Relaxed surfaces of In2Te3 (R-3m)

Miller indices refer to the conventional cell with roughly a = 4.3 Å, c = 29.6 Å. A slab's termination, or an adsorbate's site, needn't be the most stable one. Unless it was free, the lattice is the bulk crystal's, which may come from another functional.

A (0001) slab (4 In and 6 Te atoms), relaxed in r2SCAN+rVV10 with the first 4 atoms held:
10
Lattice="4.2647 0 0 -2.1323 3.6933 0 0 0 31.0557" pbc="T T F"
In 0 0 12.576
Te 2.132 1.231 14.065
Te 0 2.462 16.991
In 0 0 18.48
Te 0 0 7.164
In 2.132 1.231 8.635
Te 0 2.462 10.63
Te 2.132 1.231 20.426
In 0 2.462 22.421
Te 0 0 23.892

A (01-12) slab (20 In and 30 Te atoms), relaxed in r2SCAN+rVV10 with the first 24 atoms held:
50
Lattice="8.5293 0 0 0 10.1247 0 0 0 32.2521" pbc="T T F"
Te 2.132 5.284 12.302
Te 6.397 5.284 12.302
Te 0 2.146 12.785
Te 4.265 2.146 12.785
In 2.132 0.403 13.617
In 6.397 0.403 13.617
Te 0 8.328 14.335
Te 4.265 8.328 14.335
In 2.132 6.129 15.053
In 6.397 6.129 15.053
Te 0 4.386 15.885
Te 4.265 4.386 15.885
Te 2.132 1.248 16.367
Te 6.397 1.248 16.367
In 0 9.629 17.199
In 4.265 9.629 17.199
Te 2.132 7.43 17.917
Te 6.397 7.43 17.917
In 0 5.231 18.635
In 4.265 5.231 18.635
Te 2.132 3.487 19.467
Te 6.397 3.487 19.467
Te 0 0.35 19.95
Te 4.265 0.35 19.95
Te 0.139 9.317 6.63
Te 4.399 6.392 8.135
In 6.879 7.811 8.117
In 1.913 7.865 8.204
Te 6.124 2.478 8.537
Te 1.922 2.418 8.557
Te 0.127 5.733 8.833
In 8.277 1.602 10.01
In 4.044 1.58 10.05
Te 2.772 9.114 10.699
Te 6.996 9.191 10.685
In 4.277 6.715 11.082
In 0.006 6.934 11.489
In 6.391 8.824 20.763
In 2.12 9.044 21.17
Te 3.625 6.645 21.554
Te 7.93 6.567 21.567
In 6.65 4.032 22.243
In 2.353 4.054 22.202
Te 6.27 10.026 23.419
Te 0.273 3.156 23.715
Te 4.475 3.215 23.695
In 4.484 7.893 24.048
In 8.047 7.947 24.135
Te 1.998 9.366 24.117
Te 6.258 6.442 25.622
